Relaxed structures from a DFT study of the reaction Ta-O + H2O → Ta-OH + H-O of one molecule with one Ta-O bond in amorphous Ta2O5

They can include metastable forms, forms that only their symmetry keeps from distorting, and reference structures, such as a clean host or a free molecule. Many lattices were held, and may come from another functional. Learned potentials proposed many of the starting structures, and made any amorphous part.

A cell of the film with the gas or its products, at a minimum along the reaction's path (2 H, 76 O and 30 Ta atoms), relaxed in r2SCAN+rVV10:
108
Lattice="11.4141 -0.3485 -0.2164 -0.3485 11.3218 0.1298 -0.2164 0.1297 11.1286" pbc="T T T"
O 3.256 2.354 -0.01
O 9.574 10.429 0.028
O 10.297 6.491 0.092
O 8.585 4.307 0.25
Ta 0.324 0.085 0.614
Ta 8.552 0.563 0.589
Ta 4.957 10.104 0.62
O 6.093 5.509 0.67
O 6.848 10.706 1.043
O -0.107 3.758 1.158
Ta 6.891 3.825 1.332
Ta 10.348 4.976 1.323
O 7.769 2.056 1.389
O 5.183 3.05 1.515
O 8.808 8.429 1.535
O 10.273 0.81 1.565
O 4.57 -0.031 1.887
O 1.478 1.732 1.942
Ta 3.338 2.633 1.929
O 5.136 8.64 1.866
O 2.766 4.363 2.155
O 0.561 5.988 2.248
O 0.528 10.547 2.357
Ta -0.07 2.575 2.78
O 9.85 3.567 2.799
O 9.251 5.989 2.799
Ta 2.373 6.112 2.95
O 2.162 8.022 2.861
O 7.216 4.349 3.043
O 4.259 6.431 3.081
O 10.896 8.001 3.175
Ta 9.019 7.954 3.366
O 3.757 1.884 3.582
Ta 5.311 7.998 3.61
Ta 1.101 9.369 3.707
Ta 4.583 0.075 3.816
O 7.108 7.545 3.772
O 8.783 9.889 3.88
O 10.704 1.095 4.091
O 0.861 3.519 4.125
O 5.35 9.86 4.122
O 2.609 10.442 4.09
Ta 8.842 4.557 4.214
O 6.259 1.112 4.324
O 2.019 5.811 4.759
O 8.408 2.893 4.978
O 10.525 4.867 5.139
O -0.027 10.264 5.139
Ta 9.649 10.945 5.119
O 9.528 7.664 5.317
O 4.201 7.901 5.279
O 7.881 5.532 5.553
O 1.357 8.227 5.689
Ta 7.013 1.922 5.767
O 4.179 0.151 5.861
Ta 0.773 4.359 5.888
O 8.609 0.562 6.073
O 5.639 3.155 6.181
O 2.476 3.276 6.205
Ta 2.95 6.965 6.263
O 4.122 5.425 6.36
Ta -0.223 8.86 6.696
O 9.882 9.928 6.75
Ta 8.726 6.603 6.86
Ta 4.031 3.659 7.066
O -0.098 3.343 7.155
O 1.506 5.66 7.208
O 6.479 0.705 7.305
O 7.537 7.905 7.295
O 10.536 6.956 7.43
O 5.168 9.499 7.739
Ta 4.365 11.214 7.673
O 7.952 2.647 7.761
Ta 8.447 0.692 8.135
O 3.069 7.383 8.083
O 10.256 0.941 8.233
O 4.227 1.837 8.156
O 0.715 9.489 8.203
O 8.274 5.369 8.329
O 1.72 1.961 8.675
H 8.958 9.5 8.683
O 7.632 10.243 8.7
O 3.765 4.538 8.78
H 10.554 9.526 8.764
O 2.8 10.723 8.765
Ta 6.449 8.574 8.86
O 5.688 6.757 9.024
O 9.766 9.021 9.036
Ta 0.072 2.823 9.074
Ta 2.057 6.018 9.225
Ta 8.137 3.807 9.321
O 9.942 3.499 9.483
O 1.01 4.501 9.557
Ta 3.14 1.255 9.748
O 6.229 3.858 9.943
O 8.107 1.44 9.977
O 1.207 7.527 9.952
Ta 1.623 9.449 9.974
Ta 5.049 5.44 10.131
O 7.9 7.942 10.079
O 4.805 0.371 10.319
O 5.62 9.196 10.379
O -0.025 1.771 10.673
O 3.309 6.013 10.696
O 1.489 11.362 10.812
Ta 9.442 8.374 10.985
O 3.108 9.305 11.083
O -0.019 9.567 11.108

A cell of the film with the gas or its products, at a minimum along the reaction's path (2 H, 76 O and 30 Ta atoms), relaxed in r2SCAN+rVV10:
108
Lattice="11.4141 -0.3485 -0.2164 -0.3485 11.3218 0.1298 -0.2164 0.1297 11.1286" pbc="T T T"
O 3.257 2.382 -0.011
Ta 9.67 8.22 0.003
O 9.516 10.346 0.026
O 10.245 6.433 0.194
O 8.547 4.274 0.318
Ta 0.282 0.044 0.521
Ta 4.881 10.007 0.528
Ta 8.494 0.553 0.612
O 6.077 5.496 0.758
O 11.261 3.353 0.997
O 6.752 10.746 1.034
Ta 6.846 3.795 1.397
Ta 10.278 4.906 1.386
O 7.748 2.034 1.452
O 8.539 8.276 1.494
O 10.24 0.738 1.568
O 5.151 3.009 1.564
O 4.536 -0.107 1.825
O 4.972 8.598 1.829
Ta 3.287 2.615 1.936
O 1.455 1.734 1.967
O 2.715 4.347 2.141
O 0.482 5.916 2.345
O 0.484 10.557 2.298
Ta -0.123 2.493 2.806
O 2.076 7.984 2.78
O 9.807 3.491 2.863
O 9.196 5.929 2.865
Ta 2.314 6.077 2.944
O 10.763 8.061 2.979
O 7.179 4.285 3.119
O 4.199 6.396 3.085
Ta 8.931 7.893 3.367
O 3.721 1.833 3.575
Ta 5.235 7.975 3.578
Ta 1.035 9.337 3.633
Ta 4.533 0.023 3.756
O 7.021 7.498 3.767
O 8.711 9.816 3.946
O 2.545 10.4 4.048
O 10.627 0.97 4.122
O 5.331 9.836 4.063
O 0.803 3.397 4.193
O 6.226 1.067 4.263
Ta 8.811 4.492 4.285
O 2.014 5.719 4.751
O 8.392 2.823 5.049
O 10.516 4.831 5.148
O -0.101 10.143 5.111
O 4.131 7.925 5.238
Ta 9.608 10.852 5.187
O 9.484 7.578 5.298
O 1.274 8.087 5.498
O 7.847 5.474 5.612
Ta 6.945 1.845 5.732
O 4.212 0.06 5.844
Ta 0.767 4.35 5.896
O 8.56 0.47 6.116
O 5.601 3.114 6.128
Ta 2.926 6.939 6.237
O 2.464 3.284 6.28
O 4.118 5.427 6.294
Ta -0.23 8.703 6.637
Ta 8.568 6.636 6.914
O 10.014 9.875 6.892
Ta 4.05 3.686 7.072
O -0.075 3.417 7.24
O 1.47 5.71 7.209
O 7.336 7.955 7.168
O 6.425 0.736 7.321
O 10.338 7.01 7.539
Ta 4.293 11.234 7.707
O 7.874 2.704 7.804
O 5.146 9.558 7.935
O 0.992 9.048 7.973
O 3.168 7.319 8.052
Ta 8.392 0.77 8.166
O 10.175 1.141 8.209
O 4.158 1.869 8.161
H 10.684 10.32 8.273
O 8.135 5.399 8.369
H 0.712 0.43 8.732
O 1.597 1.846 8.741
O 2.624 10.81 8.666
O 3.852 4.603 8.77
O 7.628 10.352 8.801
Ta 6.583 8.696 8.888
Ta 0.035 2.946 9.157
Ta 2.109 6.066 9.222
O 5.852 6.83 9.178
O -0.076 10.93 9.21
Ta 8.08 3.825 9.363
O 9.923 3.631 9.514
O 1.096 4.507 9.594
O 8.378 8.085 9.689
Ta 3.109 1.254 9.776
Ta 1.482 9.486 9.838
O 1.188 7.513 9.926
O 8.098 1.512 10.028
O 6.206 3.87 10.022
O 4.776 0.267 10.161
Ta 5.09 5.508 10.18
O 5.839 9.084 10.54
O -0.089 1.807 10.714
O 3.34 6.075 10.705
O 3.088 9.282 10.819
O 1.559 11.342 10.954
O -0.087 9.433 11.133

A cell of the film with the gas or its products, at a minimum along the reaction's path (2 H, 76 O and 30 Ta atoms), relaxed in r2SCAN+rVV10:
108
Lattice="11.4141 -0.3485 -0.2164 -0.3485 11.3218 0.1298 -0.2164 0.1297 11.1286" pbc="T T T"
O 3.277 2.269 0.026
O 10.333 6.525 0.082
O 9.636 10.465 0.126
O 8.579 4.373 0.25
O 0.378 9.326 0.48
Ta 4.87 10.05 0.491
Ta 8.519 0.585 0.598
Ta 0.357 0.161 0.736
O 6.107 5.568 0.67
O 6.788 10.768 0.999
O -0.124 3.788 1.194
Ta 6.88 3.865 1.324
Ta 10.323 5.001 1.328
O 7.735 2.099 1.37
O 8.83 8.401 1.41
O 5.15 3.135 1.517
O 10.222 0.872 1.625
O 4.574 -0.089 1.815
O 5.011 8.627 1.797
O 1.435 1.786 1.928
Ta 3.32 2.666 1.919
O 2.705 4.386 2.125
O 0.526 6.024 2.266
O 0.51 10.733 2.544
Ta -0.115 2.602 2.82
O 9.82 3.58 2.814
O 9.246 6.003 2.802
O 2.155 8.044 2.813
Ta 2.349 6.13 2.933
O 7.209 4.373 3.04
O 4.242 6.416 3.053
O 10.88 8.078 3.101
Ta 9.01 7.986 3.264
O 3.757 1.854 3.534
Ta 5.29 8 3.533
Ta 4.614 0.056 3.75
O 7.098 7.567 3.658
Ta 1.122 9.373 3.716
O 8.807 9.893 3.897
O 5.396 9.857 4.044
O 10.684 1.072 4.149
O 2.665 10.404 4.105
O 0.826 3.507 4.175
Ta 8.816 4.567 4.234
O 6.279 1.101 4.3
O 2.029 5.783 4.737
O 8.393 2.894 4.994
O 10.499 4.885 5.146
O 4.201 7.926 5.223
O -0.019 10.238 5.179
Ta 9.678 10.912 5.17
O 9.497 7.619 5.253
O 1.328 8.152 5.532
O 7.811 5.51 5.564
O 4.26 0.16 5.838
Ta 7.008 1.89 5.769
Ta 0.747 4.385 5.922
O 8.62 0.523 6.112
O 5.637 3.13 6.17
O 2.461 3.317 6.24
Ta 2.968 6.967 6.214
O 4.141 5.437 6.29
Ta -0.194 8.783 6.66
Ta 8.618 6.693 6.791
O 9.948 9.864 6.848
Ta 4.042 3.697 7.054
O 7.373 7.976 7.145
O -0.114 3.408 7.211
O 1.477 5.728 7.196
O 6.49 0.71 7.342
O 10.383 7.041 7.494
Ta 4.666 -0.032 7.566
O 7.967 2.675 7.761
O 5.119 9.558 7.865
O 3.155 7.333 8.037
O 1.052 9.207 7.953
O 4.206 1.886 8.142
Ta 8.476 0.701 8.164
O 10.271 1.009 8.253
O 8.21 5.452 8.336
H 10.183 9.623 8.5
O 1.713 2.076 8.693
O 2.636 10.862 8.664
O 3.818 4.602 8.755
Ta 6.514 8.716 8.818
O 7.717 10.264 8.813
O 5.843 6.839 9.089
Ta 0.047 2.893 9.153
Ta 2.08 6.072 9.211
Ta 8.118 3.848 9.287
O 10.628 9.343 9.333
O 9.935 3.619 9.489
O 1.043 4.557 9.586
Ta 3.075 1.254 9.704
H 8.29 6.914 9.667
O 8.304 7.89 9.721
O 1.167 7.547 9.921
Ta 1.396 9.496 9.865
O 8.125 1.478 9.985
O 6.237 3.911 9.956
O 4.792 0.297 10.141
Ta 5.085 5.529 10.12
O 5.812 9.109 10.482
O 1.712 0.066 10.632
O -0.058 1.842 10.729
O 3.343 6.1 10.671
O 3.036 9.367 10.843
Ta 9.761 8.489 11.001

A cell of the film after the reaction (2 H, 76 O and 30 Ta atoms), relaxed in r2SCAN+rVV10:
108
Lattice="11.4141 -0.3485 -0.2164 -0.3485 11.3218 0.1298 -0.2164 0.1297 11.1286" pbc="T T T"
O 3.262 2.389 -0.019
O 10.349 6.487 0.048
H 7.373 7.57 -0.006
O 9.652 10.463 -0.047
O 8.651 4.328 0.243
Ta 0.37 0.119 0.616
Ta 8.596 0.575 0.561
O 6.204 5.59 0.615
Ta 4.992 10.129 0.59
O 6.907 10.696 0.993
O -0.048 3.772 1.174
O 7.777 2.068 1.334
Ta 6.932 3.856 1.285
Ta 10.388 4.982 1.307
O 5.198 3.144 1.461
O 8.941 8.451 1.505
O 10.298 0.824 1.556
O 5.24 8.649 1.814
O 4.617 -0.03 1.879
Ta 3.362 2.683 1.909
O 1.514 1.749 1.952
O 2.774 4.4 2.159
O 0.603 6.039 2.207
O 0.527 10.58 2.387
Ta -0.041 2.581 2.794
O 9.884 3.575 2.788
O 9.302 6.003 2.78
Ta 2.397 6.163 2.932
O 2.208 8.079 2.873
O 7.261 4.369 3.002
O 4.294 6.461 3.019
O 10.956 8.008 3.228
Ta 9.072 7.981 3.334
O 3.834 1.923 3.542
Ta 5.358 8.008 3.567
O 7.154 7.553 3.728
Ta 1.136 9.409 3.731
Ta 4.628 0.102 3.798
O 8.834 9.909 3.882
O 10.723 1.089 4.095
O 0.889 3.523 4.131
O 5.368 9.865 4.095
O 2.636 10.503 4.094
Ta 8.872 4.577 4.194
O 6.31 1.106 4.342
O 2.048 5.841 4.737
O 8.446 2.902 4.949
O 10.557 4.878 5.117
Ta 9.697 10.936 5.143
O 4.247 7.897 5.241
O 0.014 10.288 5.198
O 9.52 7.684 5.31
O 7.917 5.526 5.559
O 1.41 8.258 5.693
O 4.202 0.221 5.846
Ta 7.072 1.935 5.775
Ta 0.809 4.384 5.886
O 8.657 0.562 6.084
O 5.692 3.163 6.178
O 2.513 3.295 6.189
Ta 2.982 6.998 6.24
O 4.164 5.444 6.321
Ta 8.797 6.605 6.836
Ta -0.167 8.875 6.753
O 9.886 9.901 6.809
Ta 4.075 3.697 7.033
O -0.06 3.38 7.158
O 1.568 5.674 7.196
O 6.531 0.706 7.315
O 10.645 6.887 7.339
O 7.593 7.889 7.333
Ta 4.743 -0.05 7.518
O 5.192 9.519 7.644
O 8.02 2.642 7.74
Ta 8.518 0.667 8.137
O 4.274 1.861 8.148
O 3.125 7.398 8.063
O 10.317 0.968 8.237
O 0.825 9.476 8.193
O 8.337 5.37 8.316
H 9.4 9.295 8.434
O 1.767 1.986 8.655
O 7.67 10.241 8.746
O 3.831 4.563 8.754
Ta 6.461 8.671 8.762
O 2.871 10.754 8.773
O 5.732 6.811 9.003
Ta 0.126 2.847 9.078
O 9.719 8.614 9.058
Ta 2.115 6.044 9.215
Ta 8.194 3.805 9.294
O 9.998 3.523 9.49
O 1.07 4.527 9.55
Ta 3.18 1.286 9.742
O 6.296 3.883 9.948
O 8.158 1.459 9.952
O 1.266 7.545 9.957
Ta 1.649 9.476 9.974
Ta 5.115 5.479 10.093
O 5.577 9.257 10.279
O 4.842 0.444 10.353
O 7.721 7.919 10.359
O 1.864 0.071 10.662
O 0.035 1.818 10.687
O 3.378 6.035 10.679
Ta 9.606 8.392 10.912
O 3.131 9.34 11.093
O 0.063 9.575 11.176

A cell of the film with the gas or its products, at a minimum along the reaction's path (2 H, 76 O and 30 Ta atoms), relaxed in r2SCAN+rVV10:
108
Lattice="11.6248 -0.4066 0.183 -0.3969 11.5827 -0.0749 0.1841 -0.0758 10.8159" pbc="T T T"
O 0.367 11.367 0.117
O 0.62 7.57 0.34
O 3.852 11.362 0.295
O 11.055 4.904 0.42
Ta 5.084 7.695 0.499
O 7.224 4.026 0.587
H 2.821 6.222 0.733
O 4.39 3.879 0.754
O 9.924 9.235 0.832
O 5.749 6.023 1.004
O 1.487 3.711 1.085
Ta 10.308 11.157 1.138
Ta 10.42 7.523 1.192
O 3.228 7.445 1.325
O 3.205 1.897 1.417
O 9.362 3.549 1.427
O 11.095 1.453 1.602
Ta 11.319 3.287 1.749
O 2.097 9.942 1.681
O 9.036 6.377 2.001
O 5.413 8.546 2.109
Ta 3.439 0.04 2.162
Ta 1.653 8.181 2.15
O 5.977 2.482 2.363
Ta 7.658 3.261 2.401
O 7.209 10.96 2.428
Ta 4.2 3.172 2.669
O 11.349 7.89 2.785
O 1.531 6.251 2.906
O 4.436 10.78 3.034
O 9.875 10.872 2.958
O 1.996 0.395 3.394
O 8.54 1.891 3.377
Ta 6.054 9.781 3.38
O 11.466 3.683 3.512
O 7.662 4.7 3.485
O 7.662 8.426 3.459
O 4.19 1.528 3.717
O 4.788 4.665 3.691
O 2.5 3.369 3.811
Ta 8.079 6.659 3.807
Ta 8.791 0.108 3.913
O 1.894 8.768 4.029
Ta 1.461 4.996 4.231
O 6.501 6.472 4.889
O 7.035 10.865 4.912
Ta 2.669 1.361 4.987
O 9.448 6.58 5.027
O 5.494 9.021 5.09
O 2.919 5.685 5.222
O 9.911 0.51 5.352
Ta 4.851 5.664 5.423
O 0.98 2.063 5.51
O 0.183 5.494 5.547
Ta 1.303 9.535 5.611
O 2.247 11.232 5.73
O 11.322 10.354 6.105
O 8.603 9.238 6.255
O 3.917 2.049 6.374
O 11.422 7.924 6.361
Ta 6.679 9.499 6.534
O 5.247 4.32 6.551
Ta 11.191 0.839 6.723
Ta 10.442 6.012 6.672
O 7.039 2.32 6.75
O 2.468 8.745 6.798
O 4.53 6.957 6.885
O 9.062 4.742 6.971
O 10.165 2.326 7.234
Ta 10.161 9.262 7.37
O 7.078 11.044 7.504
Ta 5.302 2.585 7.584
O 4.952 9.672 7.677
Ta 8.482 3.065 7.828
O 9.554 7.359 7.815
O 6.916 7.935 7.755
O 10.089 -0.36 7.916
O 0.87 0.967 7.959
Ta 3.719 8.091 8.081
O 11.468 5.631 8.346
O 0.048 9.938 8.504
O 5.227 0.965 8.611
O 6.727 3.644 8.786
O 2.289 7.062 8.84
O 2.79 10.477 8.804
O 8.386 1.557 9.054
O 4.339 3.584 9.139
O 8.9 9.353 9.081
Ta 1.174 11.336 9.125
Ta 8.517 -0.284 9.202
Ta 8.053 7.589 9.197
O 1.549 4.09 9.309
O 9.459 3.857 9.41
Ta 4.7 10.846 9.422
Ta 0.984 5.861 9.61
O 4.925 6.255 9.585
O 2.541 1.486 9.777
O 7.593 5.739 9.759
O 4.4 8.754 9.894
O 6.503 10.781 10.026
H 3.515 5.83 10.103
Ta 5.831 4.696 10.227
O 9.717 6.753 10.33
Ta 2.905 3.113 10.482
O 6.995 8.185 10.624
Ta 9.121 4.897 10.829
O 2.812 5.502 10.752
O 9.575 -0.035 10.854

A cell of the film with the gas or its products, at a minimum along the reaction's path (2 H, 76 O and 30 Ta atoms), relaxed in r2SCAN+rVV10:
108
Lattice="11.6248 -0.4066 0.183 -0.3969 11.5827 -0.0749 0.1841 -0.0758 10.8159" pbc="T T T"
O 0.317 11.424 0.106
O 0.559 7.602 0.296
O 3.856 11.247 0.272
O 11.059 4.904 0.411
Ta 5.033 7.726 0.46
O 7.2 4.059 0.563
O 4.172 4.048 0.851
O 9.876 9.252 0.874
O 1.473 3.543 1.021
O 5.692 6.042 0.991
Ta 10.271 11.175 1.142
H 3.88 4.929 1.173
Ta 10.353 7.531 1.199
O 3.237 7.575 1.264
O 9.343 3.544 1.394
O 1.89 9.91 1.609
O 11.006 1.461 1.666
O 3.382 1.724 1.663
Ta 11.308 3.292 1.716
O 8.955 6.371 1.95
O 5.435 8.628 2.035
Ta 2.996 11.42 2.042
Ta 1.625 8.086 2.097
O 5.977 2.465 2.291
Ta 7.64 3.271 2.373
O 7.224 10.994 2.409
O 11.303 7.734 2.79
Ta 4.205 2.988 2.877
O 1.618 6.216 2.873
O 9.874 10.874 2.978
O 4.435 10.825 3.05
Ta 6.087 9.792 3.349
O 8.517 1.927 3.38
O 7.656 8.433 3.431
O 11.467 3.743 3.461
O 7.633 4.701 3.472
O 2.217 0.356 3.56
O 4.762 4.687 3.654
O 2.457 3.347 3.843
Ta 8.053 6.655 3.795
Ta 8.797 0.144 3.908
O 1.857 8.796 3.964
O 4.419 1.735 4.236
Ta 1.472 4.986 4.229
O 6.492 6.483 4.886
O 7.045 10.888 4.893
O 9.435 6.591 4.996
O 5.511 9.035 5.054
Ta 2.728 1.33 5.184
O 2.907 5.684 5.241
O 9.909 0.56 5.345
Ta 4.847 5.619 5.372
O 1.002 2.047 5.541
O 0.17 5.504 5.514
Ta 1.302 9.542 5.572
O 2.277 11.202 5.9
O 11.328 10.379 6.086
O 8.613 9.268 6.235
O 11.426 7.949 6.333
O 5.234 4.256 6.488
Ta 6.694 9.52 6.501
Ta 10.443 6.033 6.65
Ta 11.188 0.856 6.721
O 3.76 2.079 6.691
O 7.051 2.31 6.747
O 2.482 8.7 6.713
O 9.063 4.762 6.948
O 4.554 6.915 6.861
O 10.183 2.36 7.224
Ta 10.174 9.284 7.358
O 7.067 11.058 7.49
Ta 5.339 2.594 7.63
O 4.928 9.694 7.612
O 6.909 7.973 7.743
Ta 8.496 3.081 7.801
O 9.544 7.389 7.779
O 10.082 -0.343 7.9
O 0.851 1.009 7.98
Ta 3.745 8.093 8.001
O 11.477 5.723 8.306
O 0.051 9.969 8.492
O 5.295 0.987 8.665
O 6.747 3.7 8.746
O 2.268 7.163 8.819
O 2.791 10.55 8.771
O 8.38 1.579 9.04
O 1.345 4.092 9.139
O 8.912 9.375 9.073
Ta 1.171 11.378 9.125
Ta 8.51 -0.262 9.188
O 4.403 3.601 9.207
Ta 8.052 7.627 9.181
O 9.461 3.877 9.386
Ta 4.711 10.834 9.384
Ta 0.977 5.995 9.608
O 4.932 6.283 9.552
O 7.591 5.764 9.738
O 2.506 1.543 9.826
O 4.419 8.757 9.813
O 6.513 10.766 10.008
Ta 2.694 3.312 10.224
Ta 5.85 4.761 10.188
H 3.398 5.958 10.213
O 9.726 6.756 10.302
O 2.655 5.467 10.622
O 6.988 8.186 10.601
O 9.551 -0.015 10.844
Ta 9.119 4.907 10.81

A cell of the film after the reaction (2 H, 76 O and 30 Ta atoms), relaxed in r2SCAN+rVV10:
108
Lattice="11.6248 -0.4066 0.183 -0.3969 11.5827 -0.0749 0.1841 -0.0758 10.8159" pbc="T T T"
O 0.385 11.532 0.171
O 0.587 7.585 0.323
O 3.855 11.291 0.271
H 4.757 2.717 0.432
O 11.051 4.897 0.399
O 4.403 3.628 0.516
Ta 4.95 7.729 0.475
O 7.18 4.127 0.553
H 2.791 6.084 0.668
O 9.981 9.247 0.829
O 1.403 3.366 0.89
O 5.474 5.966 0.893
Ta 10.393 7.516 1.175
Ta 10.296 11.182 1.158
O 3.155 7.507 1.281
O 9.326 3.522 1.363
O 3.377 1.719 1.719
Ta 11.299 3.276 1.682
O 1.92 9.889 1.661
O 10.905 1.45 1.762
O 9.004 6.372 1.976
O 5.375 8.562 2.085
Ta 3.025 11.41 2.052
Ta 1.597 8.109 2.241
O 5.962 2.471 2.291
Ta 7.62 3.299 2.342
O 7.222 10.972 2.387
O 11.305 7.766 2.814
Ta 4.188 3.002 2.908
O 1.606 6.238 2.96
O 4.472 10.83 3.048
O 9.846 10.81 2.962
Ta 6.117 9.759 3.343
O 8.471 1.935 3.361
O 11.499 3.777 3.413
O 7.681 8.432 3.409
O 4.722 4.75 3.537
O 7.658 4.717 3.464
O 2.256 0.346 3.58
Ta 8.11 6.659 3.802
Ta 8.797 0.156 3.874
O 2.438 3.328 3.861
O 1.888 8.789 4.073
O 4.439 1.789 4.274
Ta 1.455 4.966 4.285
O 6.513 6.497 4.83
O 7.072 10.891 4.875
O 9.467 6.603 5.035
O 5.532 9.056 5.067
Ta 2.726 1.316 5.196
O 9.95 0.538 5.293
O 2.919 5.627 5.266
Ta 4.875 5.609 5.295
O 1.005 2.018 5.568
O 0.162 5.461 5.583
Ta 1.376 9.496 5.726
O 2.297 11.194 5.936
O -0.259 10.763 5.983
O -0.172 8.341 6.243
O 5.323 4.194 6.313
O 8.621 9.267 6.259
Ta 6.721 9.538 6.508
Ta 11.17 0.827 6.721
O 3.74 2.069 6.702
O 7.069 2.292 6.739
Ta 10.444 6.032 6.714
O 4.626 6.874 6.772
O 2.573 8.656 6.834
O 9.058 4.765 6.971
O 10.156 2.338 7.191
Ta 10.18 9.28 7.411
O 7.043 11.077 7.496
Ta 5.331 2.625 7.583
O 4.929 9.659 7.669
Ta 8.49 3.068 7.795
O 9.508 7.395 7.808
O 6.886 8.001 7.772
O 10.047 -0.351 7.891
O 0.775 1.073 8.053
Ta 3.92 7.959 8.079
O 11.461 5.788 8.384
O 0.043 10.011 8.559
O 5.305 1.056 8.698
O 6.731 3.682 8.74
O 2.789 10.691 8.752
O 4.329 3.805 8.93
O 2.344 7.148 8.85
O 1.449 4.218 9.031
O 8.381 1.589 9.065
O 8.896 9.385 9.111
Ta 8.496 -0.251 9.213
Ta 8.018 7.653 9.223
Ta 1.158 11.45 9.16
O 9.46 3.879 9.375
O 4.978 6.449 9.377
Ta 4.685 10.877 9.36
Ta 1.051 6.043 9.628
O 7.574 5.771 9.697
O 2.589 1.604 9.752
O 4.364 8.817 9.89
Ta 5.779 4.857 10.049
O 6.498 10.786 10.01
Ta 2.728 3.372 10.13
O 9.674 6.781 10.33
O 6.939 8.156 10.661
O 9.59 -0.032 10.83
Ta 9.105 4.901 10.796
O 2.637 5.386 10.789

A cell of the film with the gas or its products, at a minimum along the reaction's path (2 H, 76 O and 30 Ta atoms), relaxed in r2SCAN+rVV10:
108
Lattice="10.9757 0.3254 0.1783 0.3258 10.6961 0.3065 0.1779 0.3026 11.4036" pbc="T T T"
O 10.561 2.458 0.437
O 1.078 4.496 0.423
O 1.579 10.577 0.403
O 7.252 2.182 0.572
Ta 4.266 5.998 0.732
O 10.33 6.926 1.108
O 3.384 4.515 1.334
O 6.621 10.243 1.33
O 2.298 7.007 1.419
O 7.483 7.62 1.36
Ta 0.408 0.732 1.591
O 9.376 0.772 1.687
O 4.764 1.634 1.679
O 1.661 2.083 1.837
O 8.018 5.156 1.768
Ta 5.94 8.619 1.855
O 4.009 9.058 2.028
Ta 1.777 3.92 2.23
O 5.059 6.527 2.459
Ta 2.439 8.345 2.83
O 1.531 9.959 2.89
O 11.003 4.862 2.975
O 3.366 3.14 3.38
O 6.151 3.649 3.441
O 6.838 1.096 3.502
Ta 5.13 2.075 3.492
O 8.74 2.988 3.549
Ta 7.88 4.617 3.511
O 0.718 7.446 3.494
Ta 8.712 1.008 3.566
O 10.781 1.384 3.67
O 2.105 5.146 3.795
O 6.002 8.635 3.766
O 9.187 5.963 4.309
O 3.345 7.735 4.32
O 9.222 9.809 4.287
Ta 11.166 6.186 4.401
Ta 4.958 6.607 4.539
O 6.795 5.897 4.684
O 1.252 2.712 4.774
O 5.048 10.953 4.925
Ta 2.767 3.773 5.198
O 4.368 2.482 5.331
Ta 0.266 1.074 5.419
O 4.117 5.219 5.402
O 9.161 1.019 5.475
O 7.796 8.239 5.582
Ta 6.081 9.362 5.606
O 2.097 0.572 5.944
O 0.924 5.174 5.927
O 5.288 7.676 6.041
O 8.545 4.381 6.101
O 10.225 7.38 6.065
Ta 8.302 6.431 6.194
Ta 9.43 9.627 6.186
O 11.253 10.108 6.16
Ta 3.874 0.899 6.452
O 7.435 10.448 6.515
O 10.632 2.519 6.95
O 2.895 3.118 7.07
O 4.881 9.85 7.123
O 6.832 6.059 7.367
O 8.13 2.204 7.526
O 5.417 1.587 7.628
Ta 0.328 6.159 7.579
O 2.313 6.547 7.554
Ta 9.323 3.721 7.754
O 9.418 5.825 7.812
O 8.364 8.028 7.856
Ta 7.098 0.791 8.027
H 7.574 8.573 8.185
O 9.248 10.384 8.204
O 11.001 8.306 8.275
O 3.183 0.971 8.396
O 11.189 4.516 8.48
O 4.7 4.601 8.483
H 8.724 7.684 8.706
Ta 3.45 2.891 8.935
Ta 3.453 6.048 8.888
O 0.775 10.646 8.901
O 7.704 4.128 8.983
O 5.019 7.203 8.95
O 6.741 9.599 9.008
Ta 6.494 5.465 9.126
O 2.482 4.442 9.546
O 3.272 9.279 9.523
O 9.81 2.854 9.643
Ta 10.356 9.564 9.602
O 0.673 6.106 9.682
Ta 5.135 9.08 9.819
O 7.246 1.233 9.914
O 1.799 2.222 9.869
Ta 2.218 10.838 9.961
O 7.556 6.58 10.219
O 4.74 2.598 10.317
Ta 0.347 3.917 10.256
O 9.336 8.242 10.454
O 0.943 8.675 10.645
O 3.102 6.698 10.657
O 5.104 10.708 10.823
O 9.737 5.144 10.963
O 5.476 5.359 10.959
O 9.816 10.881 10.957
Ta 9.048 1.904 11.148
Ta 5.823 1.463 11.425
Ta 1.127 6.961 11.356
O 5.33 8.118 11.494
Ta 8.785 6.746 11.704
